Relaxed point defects in Zn2GeSiP4 (I-4)

Each is one defect in a periodic cell, named by the atoms that it adds and removes. Nearby atoms may have rearranged, and its site needn't be the most stable one. Unless it was free, the lattice is the bulk crystal's, which may come from another functional.

One P vacancy (Ge6P23Si6Zn12, charge -3), loosely relaxed in r2SCAN+rVV10:
47
Lattice="2.6983 -8.0949 -5.2826 2.6983 8.0949 -5.2826 8.0949 -2.6983 5.2826" pbc="T T T"
Zn 5.376 -2.716 -7.885
Zn 5.674 2.44 -7.87
P 6.758 -1.217 -6.748
P 4.053 -4.15 -6.608
P 4.011 1.254 -6.642
Zn 8.06 -2.633 -5.355
Zn 2.724 -2.745 -5.272
Ge 5.395 -0.068 -5.3
Zn 2.721 2.717 -5.3
Ge 5.273 -5.646 -5.118
Zn 2.964 -8.073 -5.003
P 6.697 -4.008 -4.004
P 12.062 -4.032 -3.951
P 9.524 -1.379 -3.979
P 6.715 1.386 -3.996
P 4.131 4.037 -3.965
P 4.101 -1.404 -3.901
Si 4.609 -7.713 -3.135
Si 5.444 -2.737 -2.667
Si 10.772 -2.724 -2.671
Zn 8.097 -0.011 -2.678
Si 5.415 2.688 -2.696
Zn 8.005 -5.426 -2.607
Zn 2.731 0.02 -2.616
P 6.629 -6.943 -1.465
P 9.483 1.413 -1.374
P 4.12 1.455 -1.378
P 6.709 4.01 -1.393
P 4.157 -4.015 -1.331
P 9.477 -4.021 -1.346
P 1.332 -1.396 -1.326
P 6.714 -1.407 -1.335
P 9.594 -9.426 -1.241
Zn 5.543 -5.453 -0.052
Ge 8.13 -8.007 -0.044
Ge 8.12 -2.699 0.007
Ge 2.766 -2.647 -0.003
Zn 5.329 -0.015 0.007
Ge 8.065 2.694 -0.01
P 6.83 -4.073 1.378
P 9.413 -1.292 1.353
P 3.75 -1.069 1.412
P 6.78 1.292 1.357
P 9.521 -6.786 1.456
Si 8.178 -5.415 2.646
Zn 5.371 -2.553 2.677
Si 8.106 0.006 2.679

One P vacancy (Ge6P23Si6Zn12, charge +1), loosely relaxed in r2SCAN+rVV10:
47
Lattice="2.6983 -8.0949 -5.2826 2.6983 8.0949 -5.2826 8.0949 -2.6983 5.2826" pbc="T T T"
Zn 5.418 -2.766 -7.858
Zn 5.194 2.892 -7.776
P 6.781 -1.244 -6.687
P 4.044 -4.179 -6.57
P 4.023 1.273 -6.65
Zn 2.745 -2.687 -5.336
Zn 8.083 -2.736 -5.316
Ge 5.422 0.011 -5.276
Zn 2.714 2.706 -5.28
Zn 8.088 2.689 -5.272
Ge 5.405 5.384 -5.269
Ge 5.253 -5.629 -5.078
P 6.636 -4.046 -3.983
P 4.11 -1.375 -3.951
P 9.486 -1.391 -3.968
P 12.11 -4.048 -3.873
P 6.69 1.395 -3.908
P 4.112 4.004 -3.92
Si 5.447 -8.09 -2.67
Zn 8.105 -5.359 -2.684
Si 5.422 -2.692 -2.682
Si 10.787 -2.695 -2.664
Zn 8.114 0.009 -2.651
Zn 2.747 0.031 -2.649
Si 5.378 2.686 -2.604
P 9.48 -9.347 -1.361
P 6.706 -6.762 -1.388
P 4.113 -3.99 -1.368
P 9.491 -3.991 -1.376
P 1.359 -1.393 -1.359
P 6.742 -1.413 -1.378
P 9.506 1.41 -1.364
P 6.732 3.998 -1.365
P 4.063 1.405 -1.294
Zn 10.612 5.244 -0.152
Ge 8.073 -8.088 -0.017
Ge 8.117 -2.69 -0.019
Zn 5.446 0.004 -0.049
Ge 8.114 2.691 -0.009
P 9.378 -6.655 1.283
P 6.798 -4.06 1.326
P 4.016 -1.285 1.312
P 9.41 -1.313 1.343
P 6.816 1.319 1.341
Si 8.09 -5.362 2.631
Zn 5.409 -2.688 2.634
Si 8.134 0.017 2.629

One P vacancy (Ge6P23Si6Zn12, charge -1), relaxed in r2SCAN+rVV10:
47
Lattice="2.6983 -8.0949 -5.2826 2.6983 8.0949 -5.2826 8.0949 -2.6983 5.2826" pbc="T T T"
Si 7.856 0.133 -7.951
Zn 5.451 -2.66 -7.909
Zn 5.318 2.75 -7.795
P 4.037 -4.059 -6.717
P 6.843 -1.352 -6.559
P 4.044 1.231 -6.609
Ge 5.444 -0.069 -5.256
Ge 10.772 -0.008 -5.286
Zn 2.747 2.705 -5.272
Ge 5.049 -5.654 -5.247
Zn 8.054 -2.827 -5.217
P 6.551 -4.165 -3.987
P 12.164 -3.949 -3.944
P 4.093 -1.413 -3.936
P 9.495 -1.426 -3.93
P 6.718 1.381 -3.929
P 4.142 4.032 -3.932
Zn 8.04 -5.413 -2.665
Si 5.418 -2.749 -2.69
Si 10.802 -2.712 -2.65
Zn 2.761 0.043 -2.665
Zn 8.109 -0.01 -2.634
Si 5.411 2.689 -2.634
P 9.514 -9.322 -1.373
P 6.697 -6.859 -1.379
P 9.462 -4.005 -1.379
P 6.687 -1.415 -1.363
P 9.529 1.407 -1.364
P 6.749 4.005 -1.359
P 4.131 -4.008 -1.336
P 1.393 -1.383 -1.349
P 4.061 1.463 -1.349
Zn 10.815 -5.41 -0.065
Zn 5.461 -5.435 -0.001
Ge 2.761 -2.674 0.031
Ge 8.104 -2.68 -0.023
Zn 5.349 0.023 -0.033
Ge 8.152 2.727 -0.02
P 9.427 -6.723 1.328
P 9.395 -1.291 1.337
P 6.8 1.351 1.287
P 6.825 -4.065 1.356
P 3.938 -1.213 1.405
Si 8.141 -5.373 2.644
Zn 5.392 -2.644 2.629
Si 8.105 0.086 2.591
Zn 8.111 -2.657 5.19

One P vacancy (Ge6P23Si6Zn12, charge -2, atomic moments summing to 0.5 μB), relaxed in r2SCAN+rVV10:
47
Lattice="2.6983 -8.0949 -5.2826 2.6983 8.0949 -5.2826 8.0949 -2.6983 5.2826" pbc="T T T"
Si 7.703 0.05 -8.149
Zn 5.379 -2.664 -7.952
Zn 5.228 2.82 -7.775
P 4.018 -4.068 -6.711
P 6.791 -1.365 -6.617
P 4.01 1.22 -6.633
Zn 8.087 -2.765 -5.264
Ge 5.429 -0.066 -5.287
Zn 2.72 2.7 -5.279
Ge 5.11 -5.592 -5.237
Zn 3.229 -7.828 -4.902
P 6.61 -4.093 -4.012
P 12.153 -3.916 -4.002
P 9.507 -1.399 -3.96
P 6.707 1.382 -3.96
P 4.083 -1.403 -3.938
P 4.131 4.025 -3.949
Zn 7.994 -5.452 -2.669
Si 5.42 -2.742 -2.707
Si 10.778 -2.739 -2.691
Zn 8.108 -0.007 -2.659
Si 5.405 2.687 -2.654
Zn 2.729 0.017 -2.636
P 6.599 -6.944 -1.492
P 4.152 -4.046 -1.368
P 9.437 -4.022 -1.396
P 6.688 -1.414 -1.369
P 9.506 1.417 -1.365
P 4.063 1.461 -1.361
P 6.745 3.987 -1.368
P 1.362 -1.35 -1.265
P 9.646 -9.424 -1.223
Ge 8.088 -8.087 -0.075
Zn 10.797 -5.407 -0.055
Zn 5.498 -5.476 -0.04
Ge 2.77 -2.704 -0.008
Ge 8.101 -2.692 -0.024
Zn 5.334 0.007 -0.032
Ge 8.134 2.72 0.01
P 9.389 -1.302 1.343
P 6.786 1.307 1.315
P 9.379 -6.66 1.351
P 6.811 -4.068 1.351
P 3.934 -1.257 1.396
Si 8.077 0.025 2.642
Si 8.145 -5.337 2.681
Zn 5.452 -2.627 2.703

One P vacancy (Ge6P23Si6Zn12, charge -4, atomic moments summing to 0.5 μB), loosely relaxed in r2SCAN+rVV10:
47
Lattice="2.6983 -8.0949 -5.2826 2.6983 8.0949 -5.2826 8.0949 -2.6983 5.2826" pbc="T T T"
Zn 5.397 -2.696 -7.883
P 6.778 -1.157 -6.789
P 4.055 -4.135 -6.606
P 3.995 1.279 -6.641
Zn 8.041 -2.608 -5.385
Zn 2.717 -2.747 -5.254
Ge 5.393 -0.062 -5.321
Zn 2.709 2.713 -5.282
Zn 2.957 -7.99 -5
Ge 5.223 -5.656 -5.028
P 6.694 -3.994 -4.012
P 9.519 -1.377 -3.985
P 6.703 1.387 -3.988
P 4.14 4.022 -3.952
P 12.074 -4.011 -3.948
P 4.104 -1.396 -3.897
Si 4.631 -7.542 -3.203
Zn 2.968 -5.667 -2.685
Si 5.435 -2.744 -2.661
Si 10.768 -2.713 -2.664
Zn 8.101 -0.007 -2.681
Si 5.399 2.665 -2.661
Zn 7.995 -5.421 -2.616
Zn 2.729 0.01 -2.586
P 6.574 -6.954 -1.55
P 4.139 -4.043 -1.357
P 9.481 1.421 -1.363
P 6.713 4.003 -1.385
P 9.581 -9.421 -1.25
P 9.476 -4.026 -1.342
P 1.34 -1.399 -1.278
P 6.723 -1.414 -1.343
P 4.096 1.444 -1.324
Ge 8.099 -7.983 -0.071
Zn 5.539 -5.474 -0.082
Ge 2.816 -2.675 0.017
Ge 8.119 -2.707 0.013
Zn 5.33 -0.06 0.028
Ge 8.064 2.702 0.008
P 6.854 -4.121 1.365
P 9.405 -1.3 1.374
P 3.847 -1.198 1.447
P 6.778 1.286 1.359
P 9.507 -6.792 1.464
Zn 5.417 -2.619 2.638
Si 8.203 -5.42 2.662
Si 8.101 0.016 2.691

One Zn vacancy (Ge6P24Si6Zn11, charge -2), loosely relaxed in r2SCAN+rVV10:
47
Lattice="2.6983 -8.0949 -5.2826 2.6983 8.0949 -5.2826 8.0949 -2.6983 5.2826" pbc="T T T"
Zn 5.407 -2.71 -7.919
P 4.121 1.35 -6.767
P 4.025 -4.118 -6.61
P 6.79 -1.293 -6.634
Zn 2.763 2.661 -5.359
Zn 8.1 -2.693 -5.275
Ge 5.352 0.015 -5.329
Zn 2.75 -8.042 -5.205
Ge 5.381 -5.446 -5.232
P 6.687 1.386 -3.962
P 4.114 4.017 -3.959
P 6.696 -4.007 -3.932
P 12.087 -4.006 -3.917
P 4.111 -1.397 -3.936
P 9.518 -1.396 -3.931
P 4.046 -6.672 -3.795
Si 5.371 -8.077 -2.685
Zn 8.1 0.007 -2.667
Si 5.398 2.694 -2.667
Zn 8.083 -5.396 -2.625
Si 5.372 -2.73 -2.617
Si 10.816 -2.685 -2.593
Zn 2.7 -0.015 -2.643
P 3.968 -4.061 -1.506
P 6.72 -1.408 -1.364
P 4.09 1.406 -1.357
P 9.482 1.414 -1.361
P 6.712 3.986 -1.355
P 9.489 -9.374 -1.324
P 6.698 -6.817 -1.349
P 9.487 -4.012 -1.325
P 1.293 -1.391 -1.336
Zn 5.336 -5.348 -0.087
Ge 2.745 -2.72 -0.066
Ge 8.121 -8.037 0.048
Ge 8.093 -2.699 0
Zn 5.403 -0.011 -0.002
Ge 8.105 2.7 0.002
Zn 10.751 -5.464 0.079
P 6.771 -4.076 1.33
P 3.99 -1.317 1.346
P 9.408 -1.301 1.333
P 6.806 1.312 1.356
P 9.436 -6.797 1.5
Si 8.102 -5.398 2.599
Si 8.109 -0.003 2.648
Zn 5.409 -2.675 2.651

One Si vacancy (Ge6P24Si5Zn12, charge -4), relaxed in r2SCAN+rVV10:
47
Lattice="2.6983 -8.0949 -5.2826 2.6983 8.0949 -5.2826 8.0949 -2.6983 5.2826" pbc="T T T"
Zn 5.484 -2.788 -8.025
Si 8.086 -0.045 -7.916
Zn 5.371 2.703 -7.864
P 4.031 -4.105 -6.625
P 6.807 -1.37 -6.645
P 4.025 1.266 -6.559
Zn 8.205 -2.804 -5.354
Ge 5.41 -5.528 -5.334
Zn 2.727 -2.69 -5.269
Zn 13.478 -2.7 -5.26
Ge 10.782 -0.01 -5.289
Ge 5.548 0.013 -5.235
Zn 7.997 2.609 -5.197
Zn 2.772 2.816 -5.232
Ge 5.263 5.387 -5.25
P 6.649 -4.027 -3.972
P 4.067 -6.788 -3.868
P 12.115 -4.036 -3.882
P 4.132 -1.366 -3.934
P 9.523 -1.414 -3.915
P 4.257 3.934 -3.859
P 6.57 1.427 -3.811
Zn 8.089 -5.398 -2.692
Zn 8.055 0.031 -2.733
Si 5.384 -2.725 -2.642
Si 10.846 -2.698 -2.622
Zn 2.769 0.09 -2.58
Si 10.762 2.717 -2.626
Zn 8.017 5.349 -2.549
P 4.151 1.554 -1.455
P 6.646 3.842 -1.461
P 9.487 -9.376 -1.367
P 6.7 -6.791 -1.355
P 9.479 -3.989 -1.354
P 6.687 -1.391 -1.356
P 1.299 -1.34 -1.408
P 9.462 1.399 -1.36
P 4.057 -3.97 -1.312
Zn 5.281 0.078 -0.068
Ge 8.075 2.808 -0.066
Ge 8.07 -2.683 -0.003
P 6.777 -4.082 1.346
P 3.978 -1.322 1.332
P 9.394 -1.286 1.328
P 6.821 1.326 1.306
P 9.37 -6.698 1.358
Si 8.104 0.031 2.624

One Si vacancy (Ge6P24Si5Zn12, charge -3, atomic moments summing to 0.6 μB), relaxed in r2SCAN+rVV10:
47
Lattice="2.6983 -8.0949 -5.2826 2.6983 8.0949 -5.2826 8.0949 -2.6983 5.2826" pbc="T T T"
Zn 5.394 -0.013 -10.535
Zn 5.507 -2.805 -7.94
Si 8.088 -0.041 -7.917
Zn 5.374 2.705 -7.885
P 4.03 -4.115 -6.609
P 6.821 -1.349 -6.61
P 4.004 1.277 -6.596
Ge 5.411 -5.531 -5.322
Zn 8.21 -2.8 -5.333
Zn 2.722 -2.678 -5.273
Ge 5.49 0.034 -5.265
Ge 10.79 -0.012 -5.29
Zn 8.04 2.642 -5.25
Zn 2.728 2.757 -5.253
Ge 5.326 5.363 -5.264
P 6.659 -4.032 -3.976
P 4.069 -6.792 -3.869
P 12.136 -4.049 -3.868
P 4.123 -1.352 -3.938
P 9.501 -1.387 -3.91
P 6.552 1.513 -3.884
P 4.241 3.881 -3.909
Zn 8.09 -5.403 -2.693
Si 5.4 -2.707 -2.671
Zn 8.011 0.076 -2.689
Si 10.823 -2.705 -2.629
Zn 2.757 0.066 -2.557
Si 10.769 2.707 -2.632
Zn 8.034 5.357 -2.542
P 4.135 1.548 -1.453
P 9.498 -9.388 -1.356
P 6.712 -6.801 -1.36
P 4.084 -3.97 -1.352
P 9.469 -3.992 -1.358
P 1.305 -1.378 -1.378
P 6.675 -1.381 -1.354
P 9.451 1.41 -1.351
P 6.668 3.859 -1.445
Zn 5.272 0.078 -0.063
Ge 8.073 -2.679 -0.005
Ge 8.076 2.808 -0.04
P 6.781 -4.075 1.347
P 3.984 -1.331 1.344
P 9.386 -1.304 1.349
P 6.82 1.319 1.306
P 9.377 -6.698 1.351
Si 8.1 0.029 2.634

One Ge vacancy (Ge5P24Si6Zn12, charge -4), loosely relaxed in r2SCAN+rVV10:
47
Lattice="2.6983 -8.0949 -5.2826 2.6983 8.0949 -5.2826 8.0949 -2.6983 5.2826" pbc="T T T"
Zn 5.414 -0.01 -10.539
Zn 5.501 -2.594 -7.864
Si 8.077 -0.12 -7.889
Zn 5.316 2.583 -7.83
P 4.03 -4.084 -6.636
P 6.685 -1.094 -6.544
P 4.079 1.124 -6.5
Zn 7.988 -2.603 -5.37
Zn 2.765 2.649 -5.36
Ge 5.409 -5.413 -5.288
Ge 10.763 0.008 -5.27
Ge 5.418 5.359 -5.289
Zn 2.771 -2.629 -5.191
Zn 8.01 2.574 -5.183
P 4.292 -1.299 -4.054
P 9.438 -1.371 -3.954
P 6.478 1.257 -4.047
P 4.138 -6.805 -3.91
P 6.672 -3.998 -3.933
P 12.062 -3.966 -3.887
P 4.101 4.018 -3.919
Si 5.277 -2.692 -2.695
Zn 2.802 -0.094 -2.731
Zn 8.002 0.101 -2.723
Si 5.492 2.667 -2.714
Zn 8.085 -5.376 -2.635
Si 10.8 -2.559 -2.587
Si 10.798 2.684 -2.642
Zn 8.096 5.379 -2.642
P 6.705 -6.816 -1.372
P 9.497 -3.98 -1.356
P 1.335 -1.408 -1.36
P 6.704 -1.443 -1.4
P 4.099 1.424 -1.392
P 9.487 -9.38 -1.345
P 4.09 -4.061 -1.33
P 9.464 1.415 -1.344
P 6.677 4.024 -1.322
Zn 5.425 0.003 -0.06
Ge 8.085 -2.702 -0.018
Ge 8.105 2.755 0.004
P 6.799 -4.118 1.338
P 4.042 -1.313 1.305
P 6.814 1.32 1.341
P 9.408 -6.721 1.361
P 9.4 -1.319 1.35
Si 8.12 0.003 2.638

One Ge vacancy (Ge5P24Si6Zn12, charge -3, atomic moments summing to 0.5 μB), relaxed in r2SCAN+rVV10:
47
Lattice="2.6983 -8.0949 -5.2826 2.6983 8.0949 -5.2826 8.0949 -2.6983 5.2826" pbc="T T T"
Zn 5.406 0.006 -10.54
Zn 5.451 -2.648 -7.919
Si 8.07 -0.067 -7.915
Zn 5.345 2.65 -7.891
P 4.023 -4.08 -6.637
P 6.656 -1.145 -6.621
P 4.123 1.157 -6.601
Ge 5.421 -5.4 -5.307
Zn 7.968 -2.584 -5.298
Ge 10.762 0.003 -5.282
Zn 2.794 2.615 -5.309
Ge 5.406 5.359 -5.298
Zn 2.769 -2.638 -5.188
Zn 8.023 2.598 -5.166
P 4.273 -1.316 -4.036
P 6.516 1.291 -4.015
P 4.133 -6.772 -3.932
P 6.662 -4 -3.915
P 12.059 -3.995 -3.922
P 9.453 -1.357 -3.93
P 4.125 3.999 -3.916
Si 5.273 -2.685 -2.676
Zn 2.806 -0.1 -2.71
Zn 8.003 0.095 -2.697
Si 5.507 2.672 -2.683
Zn 8.087 -5.386 -2.634
Si 10.807 -2.62 -2.62
Si 10.795 2.685 -2.622
Zn 8.09 5.386 -2.638
P 9.486 -9.38 -1.354
P 6.69 -6.802 -1.36
P 9.501 -3.994 -1.357
P 6.702 -1.438 -1.385
P 4.107 1.422 -1.386
P 4.096 -4.061 -1.321
P 1.323 -1.396 -1.346
P 9.486 1.377 -1.33
P 6.666 4.059 -1.301
Ge 8.089 -2.706 -0.019
Zn 5.416 -0.001 -0.044
Ge 8.091 2.729 -0.014
P 9.379 -6.702 1.34
P 4.015 -1.317 1.315
P 6.817 1.314 1.347
P 6.807 -4.106 1.354
P 9.408 -1.34 1.355
Si 8.13 -0.002 2.636

One interstitial P atom (Ge6P25Si6Zn12, charge +1), relaxed in r2SCAN+rVV10:
49
Lattice="2.6983 -8.0949 -5.2826 2.6983 8.0949 -5.2826 8.0949 -2.6983 5.2826" pbc="T T T"
Zn 5.384 -0.114 -10.477
P 4.307 -3.323 -8.381
Zn 6.39 -2.734 -7.874
Zn 5.384 2.696 -7.936
P 3.989 1.341 -6.6
P 3.61 -4.167 -6.523
P 6.98 -1.095 -6.534
Ge 5.356 -5.345 -5.351
Zn 8.151 -2.704 -5.273
Ge 5.358 0.022 -5.286
Ge 10.764 -0.013 -5.278
P 4.394 3.86 -4.144
P 4.088 -6.766 -3.972
P 6.683 -3.976 -4.011
P 6.767 1.297 -3.959
P 11.874 -4.041 -3.856
P 4.073 -1.365 -3.947
P 9.489 -1.387 -3.906
Si 5.479 -7.995 -2.697
Zn 8.08 -5.33 -2.68
Si 5.414 -2.677 -2.707
Zn 2.613 -0.006 -2.66
Si 5.476 2.597 -2.711
Zn 8.015 5.353 -2.679
Zn 8.108 -0.034 -2.615
Si 10.729 2.688 -2.63
Si 10.721 -2.635 -2.536
P 4.15 -4.007 -1.451
P 6.778 -6.75 -1.375
P 6.657 -1.372 -1.361
P 4.006 1.438 -1.446
P 6.636 3.969 -1.414
P 9.36 -9.55 -1.275
P 9.385 -3.938 -1.323
P 1.29 -1.44 -1.34
P 9.429 1.417 -1.325
Ge 2.828 -2.688 -0.126
Zn 5.306 0.046 -0.072
Zn 5.393 -5.418 -0.037
Ge 7.992 -2.67 0.02
Ge 7.945 2.668 -0.043
Zn 10.619 -5.285 0.117
Zn 10.71 0.05 0.066
P 6.745 -4.101 1.349
P 4.007 -1.292 1.312
P 6.673 1.293 1.343
P 9.329 -6.726 1.393
P 9.301 -1.306 1.37
Si 7.869 -0.131 2.656

One interstitial P atom (Ge6P25Si6Zn12, charge +3), loosely relaxed in r2SCAN+rVV10:
49
Lattice="2.6983 -8.0949 -5.2826 2.6983 8.0949 -5.2826 8.0949 -2.6983 5.2826" pbc="T T T"
Zn 5.415 -2.219 -7.776
P 4.01 -4.237 -6.702
P 4.113 1.218 -6.695
P 6.923 -1.199 -6.499
Ge 5.446 -5.454 -5.256
Ge 10.743 0.024 -5.282
Zn 8.143 -2.74 -5.21
Ge 5.442 0.031 -5.213
P 12.018 -3.952 -3.978
P 4.112 -1.383 -3.96
P 4.083 -6.78 -3.943
P 6.668 -4.004 -3.932
P 9.477 -1.342 -3.908
P 6.694 1.459 -3.903
P 4.119 3.99 -3.867
P 1.949 3.881 -3.649
Si 5.419 -8.043 -2.651
Zn 2.709 -5.365 -2.681
Zn 8.071 -5.383 -2.657
Si 10.755 -2.663 -2.655
Zn 2.725 -0.022 -2.657
Zn 8.046 5.341 -2.669
Si 5.365 -2.707 -2.646
Zn 8.054 0.013 -2.644
Si 5.395 2.63 -2.53
P 6.71 -6.753 -1.352
P 9.474 -3.987 -1.397
P 1.264 -1.367 -1.404
P 6.69 -1.403 -1.379
P 9.489 1.412 -1.414
P 9.353 -9.46 -1.308
P 4.034 -3.986 -1.347
P 4.076 1.324 -1.315
P 6.7 3.981 -1.323
Zn 10.822 -0.143 -0.277
Ge 8.07 -2.709 -0.08
Ge 2.66 -2.608 -0.082
Zn 5.381 -5.356 -0.018
Zn 10.8 -5.324 -0.043
Zn 5.385 -0.084 0.02
Ge 8.073 2.653 -0.011
P 9.429 -6.716 1.281
P 6.806 -4.06 1.325
P 6.737 1.294 1.344
P 3.945 -1.348 1.371
P 9.342 -1.335 1.399
Si 8.124 -5.391 2.553
Si 7.898 -0.106 2.664
Zn 8.094 -2.679 5.268

One interstitial P atom (Ge6P25Si6Zn12, charge -1), relaxed in r2SCAN+rVV10:
49
Lattice="2.6983 -8.0949 -5.2826 2.6983 8.0949 -5.2826 8.0949 -2.6983 5.2826" pbc="T T T"
Zn 5.439 -2.641 -8.072
Zn 5.199 2.78 -7.708
Si 8.275 -0.241 -7.598
P 3.983 -3.967 -6.853
P 3.945 1.206 -6.582
P 6.788 -1.496 -6.531
Ge 5.316 -5.282 -5.511
Ge 5.426 -0.064 -5.305
Zn 8.096 -2.852 -5.174
Ge 10.968 -0.087 -5.155
P 3.658 -6.369 -4.41
P 12.086 -3.968 -4.007
P 4.098 -1.425 -3.956
P 6.711 1.366 -3.99
P 4.132 4.018 -4.002
P 6.641 -4.143 -3.911
P 9.523 -1.441 -3.912
Si 5.373 -2.755 -2.665
Zn 2.693 -0.007 -2.699
Zn 8.091 -0.023 -2.676
Si 5.42 2.689 -2.716
P 4.675 -6.429 -2.587
Zn 8.077 -5.506 -2.628
Si 10.766 -2.764 -2.632
P 9.438 -9.395 -1.466
P 9.434 -4.047 -1.357
P 1.3 -1.386 -1.393
P 6.678 -1.414 -1.39
P 4.065 1.437 -1.446
P 9.484 1.4 -1.395
P 6.716 3.985 -1.395
P 4.07 -3.964 -1.284
P 6.926 -6.961 -1.183
Zn 5.455 -5.477 -0.063
Zn 5.357 0.036 -0.065
Ge 8.105 2.698 -0.051
Zn 10.797 -5.429 -0.038
Ge 8.064 -2.701 -0.039
Ge 2.698 -2.613 -0.019
Zn 10.771 0.002 -0.008
P 6.763 -4.074 1.313
P 9.363 -1.316 1.312
P 3.972 -1.25 1.33
P 6.779 1.318 1.271
P 9.43 -6.661 1.426
Zn 5.339 -2.686 2.547
Si 8.061 -5.363 2.593
Si 8.061 0.014 2.564
Zn 8.017 -2.726 5.128

One interstitial P atom (Ge6P25Si6Zn12, charge -3), loosely relaxed in r2SCAN+rVV10:
49
Lattice="2.6983 -8.0949 -5.2826 2.6983 8.0949 -5.2826 8.0949 -2.6983 5.2826" pbc="T T T"
Zn 5.42 -2.729 -7.866
Si 8.056 0.069 -7.88
P 4.065 1.262 -6.657
P 4.085 -4.177 -6.627
P 6.767 -1.261 -6.599
Ge 5.724 -5.39 -5.39
Zn 2.795 -8.031 -5.254
Zn 2.748 -2.806 -5.331
Ge 5.378 -0.023 -5.256
Ge 10.793 0.013 -5.267
Zn 2.73 2.565 -5.305
Zn 8.063 2.72 -5.188
Ge 5.331 5.341 -5.179
Zn 7.89 -2.568 -5.073
P 4.21 -6.68 -3.956
P 4.061 -1.458 -3.983
P 12.214 -3.991 -3.909
P 9.523 -1.4 -3.915
P 6.619 1.398 -3.869
P 3.996 3.926 -3.92
P 6.571 -3.848 -3.606
Zn 2.447 -0.266 -2.827
Si 10.851 -2.737 -2.662
Zn 2.75 -5.38 -2.649
Zn 8.113 -5.287 -2.607
Zn 8.034 -0.025 -2.622
Si 5.065 2.431 -2.592
Si 10.733 2.626 -2.597
Si 5.314 -2.568 -2.465
P 7.377 3.698 -1.807
P 3.805 0.929 -1.52
P 9.573 -9.296 -1.313
P 6.713 -6.746 -1.307
P 4.038 -3.958 -1.255
P 9.578 -3.982 -1.327
P 1.236 -1.502 -1.3
P 9.541 1.227 -1.338
P 6.665 -1.325 -1.217
P 5.38 3.451 -0.722
Ge 8.065 -2.76 -0.041
Zn 5.326 0.067 0.049
Ge 8.3 2.684 -0.028
P 9.321 -1.352 1.304
P 6.792 1.42 1.318
P 9.385 -6.706 1.363
P 6.784 -4.066 1.439
P 3.923 -1.275 1.424
Si 8.117 0.063 2.595
Zn 5.495 -2.451 2.674

One interstitial P atom (Ge6P25Si6Zn12, charge +2, atomic moments summing to 0.6 μB), loosely relaxed in r2SCAN+rVV10:
49
Lattice="2.6983 -8.0949 -5.2826 2.6983 8.0949 -5.2826 8.0949 -2.6983 5.2826" pbc="T T T"
Zn 5.295 -1.694 -7.944
P 4.023 -4.283 -6.682
P 4.039 1.265 -6.691
P 6.9 -1.178 -6.518
Zn 2.75 -2.673 -5.359
Ge 5.474 -5.477 -5.258
Zn 8.08 2.69 -5.303
Ge 5.368 5.415 -5.284
Zn 8.111 -2.747 -5.236
Ge 5.39 0.041 -5.222
P 11.831 -3.728 -4.125
P 4.103 -1.408 -3.952
P 4.208 3.735 -3.999
P 4.098 -6.776 -3.93
P 6.681 -4.022 -3.926
P 9.406 -1.285 -3.94
P 6.696 1.412 -3.911
P 2.197 4.247 -3.39
Zn 2.691 -5.372 -2.665
Zn 8.122 -5.397 -2.681
Si 5.444 -8.034 -2.638
Si 5.373 -2.722 -2.637
Si 10.658 -2.586 -2.645
Zn 2.674 -0.073 -2.65
Zn 8.028 0.019 -2.619
Zn 8.053 5.318 -2.649
Si 5.426 2.58 -2.526
P 9.391 -9.437 -1.368
P 6.747 -6.744 -1.367
P 9.48 -4.005 -1.388
P 6.707 -1.45 -1.355
P 9.494 1.375 -1.388
P 4.046 -4.004 -1.337
P 1.268 -1.439 -1.346
P 4.076 1.278 -1.329
P 6.688 3.95 -1.317
Zn 10.703 -0.174 -0.114
Ge 8.072 -8.078 -0.02
Ge 8.051 -2.786 -0.024
Zn 5.404 -0.099 0.025
Ge 8.088 2.632 -0.023
P 9.43 -6.712 1.279
P 6.769 -4.131 1.346
P 9.342 -1.43 1.336
P 6.789 1.273 1.337
P 3.962 -1.351 1.392
Si 8.103 -5.433 2.586
Si 8.002 -0.129 2.593
Zn 8.127 -2.632 5.214

One interstitial Zn atom (Ge6P24Si6Zn13, charge +2), loosely relaxed in r2SCAN+rVV10:
49
Lattice="2.6983 -8.0949 -5.2826 2.6983 8.0949 -5.2826 8.0949 -2.6983 5.2826" pbc="T T T"
Zn 5.426 -2.674 -7.896
P 4.068 -4.097 -6.612
P 6.786 -1.259 -6.62
P 4.018 1.327 -6.608
Zn 2.736 -8.069 -5.264
Ge 5.42 -5.4 -5.263
Zn 2.73 -2.718 -5.284
Zn 8.091 -2.641 -5.272
Ge 5.407 0.025 -5.278
Zn 8.102 2.677 -5.292
Zn 2.781 2.744 -5.24
P 6.714 -3.99 -3.952
P 4.11 -1.379 -3.96
P 4.119 -6.762 -3.917
P 12.147 -3.942 -3.869
P 9.515 -1.367 -3.915
P 6.685 1.414 -3.921
P 4.135 4.062 -3.899
Si 5.361 -2.731 -2.704
Zn 8.102 0.029 -2.725
Si 5.403 -8.081 -2.636
Zn 2.722 -5.389 -2.618
Zn 8.033 -5.353 -2.606
Si 10.805 -2.661 -2.614
Zn 2.791 -0.036 -2.599
Si 5.422 2.734 -2.624
P 9.523 -4.026 -1.362
P 4.108 1.429 -1.352
P 9.478 -9.388 -1.305
P 6.727 -6.805 -1.343
P 4.103 -3.985 -1.338
P 6.703 -1.491 -1.346
P 1.332 -1.382 -1.343
P 9.516 1.518 -1.319
P 6.709 4.057 -1.334
Zn 8.116 0.002 -0.133
Ge 8.104 -8.074 0.021
Ge 8.081 -2.846 0.011
Ge 2.729 -2.676 0
Zn 5.341 -0.011 0.013
Ge 8.134 2.876 0.033
P 9.434 -6.716 1.352
P 6.769 -4.127 1.387
P 4.007 -1.312 1.385
P 9.361 -1.339 1.389
P 6.854 1.355 1.377
Si 8.173 -5.375 2.597
Zn 5.424 -2.675 2.66
Si 8.106 0.007 2.753
